Relaxed structures: R-3 Zn2SiO4(21-31) on P-3m1 Ge2Sb2Te5(0001)

1 cell of Zn2SiO4(21-31) on 8 of Ge2Sb2Te5(0001), with [1-10-1] along [11-20]; the film is strained by +1.6% and −3.2% in the plane and +1.0% along its normal. The learned potential PET-MAD placed the film on the substrate, for up to three pairs of terminations. DFT then relaxed up to 6 Å on each side of the interface, with the rest of the substrate held and the rest of the film rigid, and the same atoms of each slab alone.

The interface (32 Ge, 120 O, 32 Sb, 30 Si, 80 Te and 60 Zn atoms), relaxed in r2SCAN+rVV10:
354
Lattice="8.4865 0 0 0 14.6991 0 0 0 67.2" pbc="T T F"
Te 2.125 1.227 6.875
Te 6.368 1.227 6.875
Te 0.003 4.902 6.875
Te 4.247 4.902 6.875
Te 2.125 8.577 6.875
Te 6.368 8.577 6.875
Te 0.003 12.251 6.875
Te 4.247 12.251 6.875
Sb 0.006 0.004 8.581
Sb 4.249 0.004 8.581
Sb 2.127 3.679 8.581
Sb 6.37 3.679 8.581
Sb 0.006 7.353 8.581
Sb 4.249 7.353 8.581
Sb 2.127 11.028 8.581
Sb 6.37 11.028 8.581
Te 0.002 2.452 10.597
Te 4.245 2.452 10.597
Te 2.124 6.127 10.597
Te 6.367 6.127 10.597
Te 0.002 9.802 10.597
Te 4.245 9.802 10.597
Te 2.124 13.476 10.597
Te 6.367 13.476 10.597
Ge 2.122 1.225 12.257
Ge 6.365 1.225 12.257
Ge 0 4.9 12.257
Ge 4.243 4.9 12.257
Ge 2.122 8.575 12.257
Ge 6.365 8.575 12.257
Ge 0 12.249 12.257
Ge 4.243 12.249 12.257
Te 0 0 13.975
Te 4.243 0 13.975
Te 2.122 3.675 13.975
Te 6.365 3.675 13.975
Te 0 7.349 13.975
Te 4.243 7.349 13.975
Te 2.122 11.024 13.975
Te 6.365 11.024 13.975
Ge 0 2.45 15.694
Ge 4.243 2.45 15.694
Ge 2.122 6.125 15.694
Ge 6.365 6.125 15.694
Ge 0 9.799 15.694
Ge 4.243 9.799 15.694
Ge 2.122 13.474 15.694
Ge 6.365 13.474 15.694
Te 2.122 1.225 17.353
Te 6.365 1.225 17.353
Te 0 4.9 17.353
Te 4.243 4.9 17.353
Te 2.122 8.575 17.353
Te 6.365 8.575 17.353
Te 0 12.249 17.353
Te 4.243 12.249 17.353
Sb 0 0 19.383
Sb 4.243 0 19.383
Sb 2.122 3.675 19.383
Sb 6.365 3.675 19.383
Sb 0 7.349 19.383
Sb 4.243 7.349 19.383
Sb 2.122 11.024 19.383
Sb 6.365 11.024 19.383
Te 0 2.45 21.085
Te 4.243 2.45 21.085
Te 2.122 6.125 21.085
Te 6.365 6.125 21.085
Te 0 9.799 21.085
Te 4.243 9.799 21.085
Te 2.122 13.474 21.085
Te 6.365 13.474 21.085
Te 2.122 1.225 24.196
Te 6.365 1.225 24.196
Te 0 4.9 24.196
Te 4.243 4.9 24.196
Te 2.122 8.575 24.196
Te 6.365 8.575 24.196
Te 0 12.249 24.196
Te 4.243 12.249 24.196
Sb 0 0 25.898
Sb 4.243 0 25.898
Sb 2.122 3.675 25.898
Sb 6.365 3.675 25.898
Sb 0 7.349 25.898
Sb 4.243 7.349 25.898
Sb 2.122 11.024 25.898
Sb 6.365 11.024 25.898
Te 0 2.45 27.928
Te 4.243 2.45 27.928
Te 2.122 6.125 27.928
Te 6.365 6.125 27.928
Te 0 9.799 27.928
Te 4.243 9.799 27.928
Te 2.122 13.474 27.928
Te 6.365 13.474 27.928
Ge 2.122 1.225 29.587
Ge 6.365 1.225 29.587
Ge 0 4.9 29.587
Ge 4.243 4.9 29.587
Ge 2.122 8.575 29.587
Ge 6.365 8.575 29.587
Ge 0 12.249 29.587
Ge 4.243 12.249 29.587
Te 0 0 31.306
Te 4.243 0 31.306
Te 2.122 3.675 31.306
Te 6.365 3.675 31.306
Te 0 7.349 31.306
Te 4.243 7.349 31.306
Te 2.122 11.024 31.306
Te 6.365 11.024 31.306
Ge 0 2.45 33.025
Ge 4.243 2.45 33.025
Ge 2.122 6.125 33.025
Ge 6.365 6.125 33.025
Ge 0 9.799 33.025
Ge 4.243 9.799 33.025
Ge 2.122 13.474 33.025
Ge 6.365 13.474 33.025
Te 4.245 12.251 34.622
Te 8.482 12.257 34.636
Te 6.381 1.22 34.67
Te 2.111 1.252 34.733
Te 2.138 8.526 34.656
Te 6.373 8.543 34.696
Te 0.003 4.93 34.798
Te 4.218 4.857 34.773
Sb 2.173 3.558 36.739
Sb 0.038 7.244 36.684
Sb 4.154 7.475 36.671
Sb 2.093 11.081 36.69
Sb 8.459 14.578 36.735
Sb 4.277 14.69 36.7
Sb 6.318 3.61 36.785
Sb 6.314 11.1 36.761
Te 6.38 6.125 38.3
Te 4.201 9.876 38.423
Te 2.185 13.41 38.363
Te 8.438 2.309 38.488
Te 4.247 2.358 38.485
Te 2.15 6.138 38.472
Te 8.472 10.018 38.492
Te 6.334 13.449 38.486
Zn 0.351 11.861 40.375
O 8.165 7.913 40.548
O 5.637 3.887 40.73
Zn 6.879 5.336 40.801
Zn 1.477 7.507 40.846
O 0.217 13.655 40.769
O 2.742 14.426 40.809
O 6.028 9.318 40.923
O 2.662 8.949 41.043
Zn 8.112 2.473 41.268
O 0.098 4.407 41.299
O 6.007 14.303 41.262
Zn 4.354 0.445 41.368
Si 7.006 8.239 41.63
Si 1.357 14.39 41.645
Zn 5.207 10.691 41.774
O 6.312 6.781 41.941
O 0.896 10.828 41.864
O 0.922 1.25 41.993
O 4.053 2.185 42.134
Si 5.318 3.225 42.171
Si 2.286 10.015 42.172
O 3.478 11.15 42.288
O 6.678 2.376 42.536
O 1.378 6.428 42.46
O 6.458 11.973 42.541
Si 0.714 4.968 42.717
Si 6.17 13.588 42.698
Zn 2.307 2.159 43.026
O 7.471 8.883 43.095
O 1.635 13.617 43.07
Zn 7.921 10.772 43.161
O 1.884 4.016 43.331
O 5.013 4.356 43.307
O 4.7 13.874 43.443
Zn 3.217 12.63 43.53
Zn 6.221 5.823 43.636
O 2.114 9.346 43.657
O 7.263 14.251 43.702
O 8.002 5.025 43.819
Zn 1.773 7.479 44.029
Zn 7.151 1.434 44.15
Zn 3.406 4.693 44.344
Zn 0.334 13.425 44.493
O 2.586 1.3 44.745
O 8.485 11.549 44.828
Zn 4.288 0.389 44.922
O 3.281 6.568 44.852
O 5.846 7.102 45.008
Zn 7.326 8.325 44.986
O 5.573 1.793 45.249
O 0.154 2.159 45.155
O 0.459 7.369 45.439
Zn 2.651 10.046 45.381
O 3.244 11.914 45.363
Zn 8.194 4.013 45.471
Si 1.363 1.283 45.826
Si 4.419 7.262 45.782
O 3.854 3.758 45.983
O 4.08 8.847 46.031
O 0.858 14.454 46.037
O 7.059 9.798 46.249
Si 5.24 2.967 46.321
Si 8.283 10.877 46.306
O 6.464 4.047 46.377
O 0.953 4.996 46.6
O 1.184 10.09 46.648
O 4.18 14.089 46.588
Si 3.67 12.561 46.805
Si 0.609 6.578 46.854
Zn 2.377 3.794 47.242
O 4.602 6.486 47.198
Zn 5.325 9.824 47.164
O 1.793 1.931 47.261
O 7.953 12.04 47.387
O 4.869 11.678 47.481
Zn 6.217 5.5 47.641
O 7.673 6.759 47.638
Zn 0.747 13.457 47.707
O 5.048 2.277 47.793
O 1.758 7.247 47.788
O 2.447 12.545 47.884
Zn 4.69 0.407 48.147
Zn 1.591 9.114 48.27
Zn 6.378 12.344 48.489
Zn 3.279 6.351 48.61
O 5.521 8.917 48.874
O 2.921 4.481 48.963
Zn 7.22 8.003 49.049
O 6.208 14.21 48.975
O 0.291 0.004 49.115
Zn 1.753 1.257 49.119
O 3.098 9.783 49.279
O 0.014 9.42 49.37
Zn 5.589 2.964 49.515
O 6.18 4.824 49.498
O 3.372 0.278 49.562
Zn 2.641 11.636 49.592
Si 7.359 0.182 49.905
Si 4.298 8.898 49.953
O 6.785 11.373 50.113
O 7.011 1.763 50.161
O 3.789 7.37 50.168
O 1.503 2.714 50.379
Si 2.728 3.793 50.436
Si 8.171 10.582 50.452
O 0.908 11.662 50.507
O 7.111 7.005 50.719
O 3.885 12.611 50.73
O 4.115 3.006 50.779
Si 6.601 5.477 50.935
Si 3.54 14.193 50.984
Zn 8.256 2.74 51.295
O 7.533 14.102 51.329
O 4.724 9.546 51.391
Zn 5.308 11.409 51.373
O 2.397 4.956 51.517
O 7.801 4.594 51.612
Zn 3.678 6.372 51.837
Zn 0.662 13.115 51.771
O 2.118 14.374 51.768
O 4.689 0.163 51.919
O 7.98 9.892 51.924
O 5.378 5.461 52.014
Zn 7.621 8.022 52.278
Zn 4.523 2.03 52.401
Zn 0.822 5.26 52.619
Zn 6.21 13.966 52.74
O 8.452 1.833 53.005
O 0.653 7.125 53.105
O 5.852 12.096 53.094
Zn 1.664 0.919 53.18
O 3.222 7.62 53.245
Zn 4.684 8.872 53.249
O 6.029 2.699 53.41
O 2.945 2.336 53.5
Zn 0.034 10.579 53.645
O 0.625 12.439 53.628
Zn 5.572 4.552 53.722
O 6.303 7.893 53.693
Si 1.804 7.797 54.036
Si 7.229 1.814 54.084
O 1.23 4.289 54.243
O 6.72 0.286 54.298
O 1.455 9.378 54.292
O 4.434 10.329 54.51
Si 2.616 3.498 54.582
O 3.839 4.578 54.638
Si 5.659 11.408 54.567
O 1.556 14.62 54.849
O 6.816 5.527 54.861
O 7.046 10.621 54.909
Si 6.471 7.109 55.115
Si 1.046 13.092 55.066
O 1.925 6.99 55.438
Zn 2.706 10.347 55.44
O 7.681 2.435 55.535
Zn 8.236 4.307 55.516
O 5.347 12.599 55.622
O 2.26 12.211 55.717
O 5.031 7.299 55.834
Zn 3.566 6.094 55.859
O 7.603 7.792 56.045
Zn 6.613 14.018 55.971
O 2.449 2.818 56.063
O 8.316 13.094 56.166
Zn 2.029 0.938 56.434
Zn 7.468 9.663 56.54
Zn 3.763 12.954 56.685
Zn 0.602 6.841 56.843
O 2.885 9.292 57.074
O 3.624 0.123 57.153
O 0.35 4.961 57.238
O 6.151 0.638 57.337
Zn 4.704 8.559 57.252
Zn 7.741 1.707 57.427
O 0.524 10.354 57.492
Zn 3.008 3.793 57.609
O 5.872 10.055 57.552
O 3.4 5.656 57.794
Zn 8.423 12.165 57.89
O 0.852 0.782 57.967
Si 1.647 9.37 58.145
Si 4.731 0.76 58.16
O 4.191 11.998 58.297
O 0.968 7.921 58.392
O 4.285 2.367 58.485
O 7.471 3.216 58.661
Si 0.217 4.308 58.75
Si 5.488 11.087 58.759
O 5.015 7.515 58.851
O 6.758 12.113 58.91
O 1.656 3.562 59.016
O 1.284 13.024 59
Zn 5.737 3.632 59.186
Si 4.103 6.221 59.208
Zn 2.663 11.797 59.375
Si 0.933 14.598 59.408
O 4.858 0.049 59.574
O 2.228 9.923 59.569
Zn 2.569 2.09 59.733
Zn 6.453 13.839 59.73
O 4.747 4.951 59.931
O 8.43 5.418 59.861
Zn 1.247 6.696 59.88
Zn 3.958 8.829 60.04
O 8 0.018 60.106
O 5.028 10.362 60.119
O 2.125 0.463 60.326
O 3.046 6.994 60.252

The strained slab of R-3 Zn2SiO4(21-31) alone (120 O, 30 Si and 60 Zn atoms), relaxed in r2SCAN+rVV10:
210
Lattice="8.4865 0 0 0 14.6991 0 0 0 33.6" pbc="T T F"
O 0.285 13.892 6.926
O 7.853 7.376 7.005
O 5.867 4.015 7.13
O 2.892 14.359 7.146
Zn 6.953 5.541 7.22
O 6.144 9.417 7.31
Zn 1.172 7.664 7.357
O 2.474 8.947 7.388
Zn 4.446 0.53 7.523
Zn 8.299 12.273 7.518
O 0.184 4.439 7.675
O 6.036 14.306 7.662
Si 1.471 14.467 7.846
Zn 8.227 2.572 7.852
Si 6.792 8.149 8.042
Zn 5.15 10.734 8.046
O 0.755 10.812 8.226
O 1.11 1.34 8.25
O 4.134 2.257 8.332
O 5.876 6.857 8.395
Si 5.406 3.281 8.486
Si 2.189 10.058 8.496
O 3.426 11.148 8.589
O 6.6 11.996 8.758
O 6.702 2.362 8.938
O 1.432 6.449 8.853
Si 0.76 4.994 9.099
Si 6.158 13.605 9.083
Zn 2.467 2.202 9.345
O 1.561 13.594 9.29
O 7.487 8.716 9.456
Zn 7.894 10.573 9.64
O 5.031 4.311 9.699
O 1.886 4.015 9.757
Zn 3.151 12.657 9.822
O 4.737 13.732 9.902
Zn 6.19 5.813 9.993
O 2.055 9.406 10.008
O 7.261 14.238 10.096
O 8.003 5.069 10.165
Zn 1.807 7.522 10.399
Zn 7.136 1.413 10.555
Zn 3.43 4.705 10.706
Zn 0.373 13.431 10.815
O 2.586 1.277 11.074
O 3.286 6.574 11.214
O 8.456 11.547 11.18
Zn 4.286 0.354 11.274
O 5.856 7.07 11.409
Zn 7.327 8.266 11.399
O 0.154 2.159 11.519
O 5.553 1.77 11.62
Zn 2.657 10.061 11.732
O 3.221 11.93 11.709
Zn 8.191 4.02 11.804
O 0.485 7.375 11.805
Si 4.42 7.256 12.147
Si 1.37 1.279 12.172
O 3.852 3.751 12.339
O 4.077 8.84 12.387
O 0.856 14.447 12.394
O 7.056 9.791 12.605
Si 5.237 2.96 12.678
O 6.461 4.04 12.733
Si 8.281 10.87 12.662
O 4.178 14.082 12.945
O 0.951 4.989 12.957
O 1.181 10.083 13.005
Si 0.606 6.571 13.21
Si 3.668 12.554 13.161
Zn 5.322 9.817 13.521
O 1.79 1.924 13.617
Zn 2.374 3.787 13.599
O 4.599 6.479 13.555
O 7.95 12.033 13.744
O 4.867 11.671 13.838
Zn 6.215 5.492 13.997
O 7.67 6.752 13.994
O 5.046 2.27 14.15
O 1.755 7.24 14.145
Zn 0.745 13.449 14.063
O 2.444 12.537 14.24
Zn 4.688 0.4 14.504
Zn 1.589 9.107 14.627
Zn 6.375 12.337 14.845
Zn 3.276 6.343 14.966
O 5.519 8.91 15.231
O 2.919 4.474 15.32
O 6.206 14.202 15.332
Zn 7.217 7.996 15.406
Zn 1.75 1.25 15.475
O 0.289 14.696 15.471
O 3.095 9.775 15.636
O 0.011 9.412 15.726
O 3.369 0.271 15.919
Zn 5.586 2.957 15.871
O 6.178 4.817 15.854
Zn 2.639 11.629 15.948
Si 7.357 0.175 16.262
Si 4.295 8.891 16.31
O 7.008 1.756 16.518
O 3.787 7.363 16.524
O 6.783 11.366 16.47
O 1.501 2.707 16.736
Si 2.725 3.785 16.793
Si 8.168 10.575 16.808
O 0.906 11.655 16.864
O 4.113 2.999 17.135
O 7.109 6.998 17.076
O 3.882 12.604 17.087
Si 6.599 5.47 17.292
Si 3.537 14.186 17.341
Zn 8.254 2.733 17.651
O 4.721 9.539 17.748
Zn 5.305 11.402 17.729
O 7.53 14.094 17.685
O 2.395 4.949 17.874
O 7.798 4.587 17.968
Zn 0.659 13.108 18.128
O 2.115 14.367 18.125
Zn 3.676 6.365 18.194
O 4.686 0.156 18.275
O 7.977 9.885 18.28
O 5.375 5.454 18.371
Zn 7.619 8.015 18.634
Zn 4.52 2.023 18.757
Zn 0.82 5.253 18.976
Zn 6.208 13.959 19.097
O 8.45 1.826 19.361
Zn 1.661 0.912 19.536
O 0.65 7.118 19.462
O 5.85 12.089 19.45
O 3.22 7.612 19.602
Zn 4.681 8.865 19.606
O 6.027 2.692 19.766
O 2.942 2.328 19.857
O 6.3 7.886 20.049
Zn 0.031 10.572 20.002
O 0.622 12.432 19.985
Zn 5.57 4.545 20.079
Si 7.226 1.807 20.44
Si 1.802 7.79 20.392
O 1.227 4.282 20.6
O 1.453 9.371 20.648
O 6.718 0.279 20.655
Si 2.613 3.491 20.939
O 4.432 10.322 20.866
Si 5.656 11.401 20.923
O 3.837 4.571 20.994
O 6.813 5.52 21.217
O 1.553 14.613 21.206
O 7.044 10.614 21.266
Si 1.043 13.085 21.422
Si 6.468 7.102 21.471
O 1.923 6.983 21.795
Zn 2.704 10.34 21.797
O 7.678 2.428 21.892
Zn 8.233 4.3 21.872
O 5.345 12.592 21.979
O 2.257 12.204 22.074
Zn 3.563 6.087 22.215
O 5.028 7.292 22.191
Zn 6.611 14.011 22.328
O 2.447 2.811 22.419
O 7.6 7.785 22.401
O 8.314 13.087 22.522
Zn 2.027 0.931 22.791
Zn 7.466 9.656 22.897
Zn 3.76 12.947 23.041
Zn 0.6 6.834 23.2
O 2.883 9.285 23.431
O 3.621 0.116 23.51
O 0.347 4.954 23.595
Zn 4.701 8.552 23.608
O 6.149 0.631 23.693
Zn 7.739 1.7 23.784
O 0.522 10.347 23.849
O 5.87 10.048 23.909
Zn 3.005 3.786 23.966
O 3.397 5.649 24.151
Zn 8.42 12.158 24.246
O 0.849 0.774 24.324
Si 4.729 0.753 24.517
Si 1.645 9.363 24.501
O 0.965 7.913 24.749
O 4.188 11.991 24.654
O 4.283 2.36 24.842
O 7.468 3.209 25.018
Si 0.214 4.301 25.106
Si 5.486 11.08 25.115
O 5.012 7.508 25.207
O 6.756 12.106 25.267
O 1.654 3.555 25.373
O 1.281 13.017 25.356
Zn 5.734 3.625 25.542
Si 4.1 6.214 25.564
Zn 2.66 11.79 25.731
Si 0.931 14.59 25.765
O 4.855 0.042 25.931
O 2.225 9.916 25.925
Zn 2.567 2.083 26.09
Zn 6.451 13.832 26.087
O 8.428 5.411 26.217
Zn 1.244 6.689 26.236
O 4.745 4.944 26.288
Zn 3.956 8.821 26.396
O 7.998 0.011 26.462
O 5.025 10.355 26.476
O 3.044 6.986 26.609
O 2.122 0.456 26.683
